Relaxed surfaces of Bi2TeSe2 (R-3m)

Miller indices refer to the conventional cell with roughly a = 4.3 Å, c = 31.7 Å. A slab's termination, or an adsorbate's site, needn't be the most stable one. Unless it was free, the lattice is the bulk crystal's, which may come from another functional.

A (0001) slab (2 Bi, 2 Se and 1 Te atoms), relaxed in r2SCAN+rVV10:
5
Lattice="4.2356 0 0 -2.1178 3.6681 0 0 0 21.6985" pbc="T T F"
Se 0 0 7.229
Bi 2.118 1.223 8.731
Te 0 2.445 10.849
Bi 0 0 12.967
Se 2.118 1.223 14.47

A (0001) slab with CO added as an adsorbate (6 Bi, 1 C, 1 O, 6 Se and 3 Te atoms), relaxed in r2SCAN+rVV10 with the first 9 atoms held:
17
Lattice="0 7.3362 0 -6.3533 3.6681 0 0 0 21.6985" pbc="T T F"
Se 0 0 5.979
Se -2.118 3.668 5.979
Se -4.236 7.336 5.979
Bi -2.118 1.223 7.481
Bi -4.236 4.891 7.481
Bi 0 4.891 7.481
Te -4.236 2.445 9.599
Te 0 2.445 9.599
Te -2.118 6.113 9.599
Bi -2.115 3.671 11.723
Bi -4.24 7.338 11.725
Bi -0.002 7.332 11.723
Se -2.117 1.227 13.215
Se -4.24 4.887 13.214
Se 0 4.89 13.224
C -3.21 6.732 16.136
O -4.173 7.292 16.307

A (0001) slab (2 Bi, 2 Se and 1 Te atoms), relaxed in RPBE:
5
Lattice="4.2356 0 0 -2.1178 3.6681 0 0 0 21.763" pbc="T T F"
Se 0 0 7.142
Bi 2.118 1.223 8.698
Te 0 2.445 10.882
Bi 0 0 13.065
Se 2.118 1.223 14.621

A (0001) slab with N added as an adsorbate (6 Bi, 1 N, 6 Se and 3 Te atoms, net moment 1 μB), relaxed in RPBE with the first 9 atoms held:
16
Lattice="0 7.3362 0 -6.3533 3.6681 0 0 0 21.763" pbc="T T F"
Se 0 0 5.892
Se -2.118 3.668 5.892
Se -4.236 7.336 5.892
Bi -2.118 1.223 7.448
Bi -4.236 4.891 7.448
Bi 0 4.891 7.448
Te -4.236 2.445 9.632
Te 0 2.445 9.632
Te -2.118 6.113 9.632
Bi -0.08 0.123 11.706
Bi -1.955 3.831 11.813
Bi -4.25 7.675 12.041
Se -2.017 1.339 13.336
N -5.204 4.147 13.661
Se -3.57 5.094 13.819
Se -5.462 9.621 14.006

A (0001) slab with N added as an adsorbate (6 Bi, 1 N, 6 Se and 3 Te atoms, net moment 1 μB), relaxed in RPBE with the first 9 atoms held:
16
Lattice="0 7.3362 0 -6.3533 3.6681 0 0 0 21.763" pbc="T T F"
Se 0 0 5.892
Se -2.118 3.668 5.892
Se -4.236 7.336 5.892
Bi -2.118 1.223 7.448
Bi -4.236 4.891 7.448
Bi 0 4.891 7.448
Te -4.236 2.445 9.632
Te 0 2.445 9.632
Te -2.118 6.113 9.632
Bi -4.235 7.485 11.74
Bi -1.989 3.681 11.866
Bi -0.127 7.35 11.867
Se -2.151 1.254 13.405
Se -6.321 8.59 13.404
Se -4.236 4.915 13.528
N -4.236 5.236 15.207

A (0001) slab with N added as an adsorbate (6 Bi, 1 N, 6 Se and 3 Te atoms, net moment 1 μB), relaxed in RPBE with the first 9 atoms held:
16
Lattice="0 7.3362 0 -6.3533 3.6681 0 0 0 21.763" pbc="T T F"
Se 0 0 5.892
Se -2.118 3.668 5.892
Se -4.236 7.336 5.892
Bi -2.118 1.223 7.448
Bi -4.236 4.891 7.448
Bi 0 4.891 7.448
Te -4.236 2.445 9.632
Te 0 2.445 9.632
Te -2.118 6.113 9.632
Bi -4.123 7.267 11.629
Bi -2.005 3.656 11.911
Bi -6.291 10.908 11.923
Se -4.195 4.888 13.312
Se -2.103 8.526 13.311
Se -0.332 5.111 14.451
N -1.545 5.819 15.392

A (0001) slab with N added as an adsorbate (6 Bi, 1 N, 6 Se and 3 Te atoms), relaxed in RPBE with the first 9 atoms held:
16
Lattice="0 7.3362 0 -6.3533 3.6681 0 0 0 21.763" pbc="T T F"
Se 0 0 5.892
Se -2.118 3.668 5.892
Se -4.236 7.336 5.892
Bi -2.118 1.223 7.448
Bi -4.236 4.891 7.448
Bi 0 4.891 7.448
Te -4.236 2.445 9.632
Te 0 2.445 9.632
Te -2.118 6.113 9.632
N -3.796 2.694 11.619
Bi -1.854 3.815 12.297
Bi -5.704 3.82 12.52
Bi -3.775 7.817 12.519
Se -1.691 1.528 14.016
Se -3.754 5.1 14.015
Se -5.907 8.813 14.045

A (0001) slab (6 Bi, 6 Se and 3 Te atoms), relaxed in RPBE with the first 9 atoms held:
15
Lattice="0 7.3362 0 -6.3533 3.6681 0 0 0 21.763" pbc="T T F"
Se 0 0 5.892
Se -2.118 3.668 5.892
Se -4.236 7.336 5.892
Bi -2.118 1.223 7.448
Bi -4.236 4.891 7.448
Bi 0 4.891 7.448
Te -4.236 2.445 9.632
Te 0 2.445 9.632
Te -2.118 6.113 9.632
Bi -0.001 0 11.819
Bi -2.118 3.669 11.825
Bi -4.236 7.337 11.824
Se -4.235 4.889 13.372
Se -6.353 8.559 13.374
Se -2.119 8.558 13.373

A (0001) slab with O added as an adsorbate (6 Bi, 1 O, 6 Se and 3 Te atoms), relaxed in RPBE with the first 9 atoms held:
16
Lattice="0 7.3362 0 -6.3533 3.6681 0 0 0 21.763" pbc="T T F"
Se 0 0 5.892
Se -2.118 3.668 5.892
Se -4.236 7.336 5.892
Bi -2.118 1.223 7.448
Bi -4.236 4.891 7.448
Bi 0 4.891 7.448
Te -4.236 2.445 9.632
Te 0 2.445 9.632
Te -2.118 6.113 9.632
Bi -2.072 3.671 11.778
Bi -4.209 7.374 11.779
Bi -0.077 7.294 11.966
Se -0.033 4.817 13.377
Se -2.199 8.564 13.379
Se -3.712 5.192 13.699
O -5.268 4.308 13.75

A (0001) slab with O added as an adsorbate (6 Bi, 1 O, 6 Se and 3 Te atoms), relaxed in RPBE with the first 9 atoms held:
16
Lattice="0 7.3362 0 -6.3533 3.6681 0 0 0 21.763" pbc="T T F"
Se 0 0 5.892
Se -2.118 3.668 5.892
Se -4.236 7.336 5.892
Bi -2.118 1.223 7.448
Bi -4.236 4.891 7.448
Bi 0 4.891 7.448
Te -4.236 2.445 9.632
Te 0 2.445 9.632
Te -2.118 6.113 9.632
Bi -2.023 3.609 11.836
Bi -0.103 7.276 11.826
Bi -4.239 7.448 11.837
Se -4.246 4.884 13.371
Se -0.004 4.89 13.425
Se -2.12 8.555 13.425
O -4.263 4.873 15.047

A (0001) slab with CO added as an adsorbate (6 Bi, 1 C, 1 O, 6 Se and 3 Te atoms), relaxed in RPBE with the first 9 atoms held:
17
Lattice="0 7.3362 0 -6.3533 3.6681 0 0 0 21.763" pbc="T T F"
Se 0 0 5.892
Se -2.118 3.668 5.892
Se -4.236 7.336 5.892
Bi -2.118 1.223 7.448
Bi -4.236 4.891 7.448
Bi 0 4.891 7.448
Te -4.236 2.445 9.632
Te 0 2.445 9.632
Te -2.118 6.113 9.632
Bi -2.117 3.668 11.821
Bi -4.236 7.336 11.822
Bi -0.002 7.336 11.821
Se -4.236 4.891 13.371
Se 0 4.89 13.372
Se -2.119 8.559 13.372
O -4.231 6.269 17.557
C -4.168 5.199 17.944

A (0001) slab with H added as an adsorbate (6 Bi, 1 H, 6 Se and 3 Te atoms, net moment 0.6 μB), relaxed in RPBE with the first 9 atoms held:
16
Lattice="0 7.3362 0 -6.3533 3.6681 0 0 0 21.763" pbc="T T F"
Se 0 0 5.892
Se -2.118 3.668 5.892
Se -4.236 7.336 5.892
Bi -2.118 1.223 7.448
Bi -4.236 4.891 7.448
Bi 0 4.891 7.448
Te -4.236 2.445 9.632
Te 0 2.445 9.632
Te -2.118 6.113 9.632
Bi -2.102 3.646 11.737
Bi -0.048 7.346 11.842
Bi -4.275 7.362 11.84
Se -0.061 4.916 13.336
Se -2.179 8.585 13.337
Se -4.64 5.114 13.8
H -5.73 5.754 14.601

A (0001) slab with H added as an adsorbate (6 Bi, 1 H, 6 Se and 3 Te atoms, net moment 0.2 μB), relaxed in RPBE with the first 9 atoms held:
16
Lattice="0 7.3362 0 -6.3533 3.6681 0 0 0 21.763" pbc="T T F"
Se 0 0 5.892
Se -2.118 3.668 5.892
Se -4.236 7.336 5.892
Bi -2.118 1.223 7.448
Bi -4.236 4.891 7.448
Bi 0 4.891 7.448
Te -4.236 2.445 9.632
Te 0 2.445 9.632
Te -2.118 6.113 9.632
Bi -2.118 3.669 11.876
Bi -4.235 7.335 11.872
Bi -0.001 7.336 13.267
Se 0 4.439 13.626
Se -3.842 5.119 13.627
Se -2.51 8.783 13.626
H -6.352 3.669 15.085

A (0001) slab with H added as an adsorbate (6 Bi, 1 H, 6 Se and 3 Te atoms), relaxed in RPBE with the first 9 atoms held:
16
Lattice="0 7.3362 0 -6.3533 3.6681 0 0 0 21.763" pbc="T T F"
Se 0 0 5.892
Se -2.118 3.668 5.892
Se -4.236 7.336 5.892
Bi -2.118 1.223 7.448
Bi -4.236 4.891 7.448
Bi 0 4.891 7.448
Te -4.236 2.445 9.632
Te 0 2.445 9.632
Te -2.118 6.113 9.632
H -4.589 6.262 9.794
Bi -6.32 10.977 11.907
Bi -2.14 3.78 11.982
Bi -4.105 7.526 12.15
Se -4.221 4.909 13.476
Se -6.341 8.639 13.538
Se -2.011 1.306 13.557
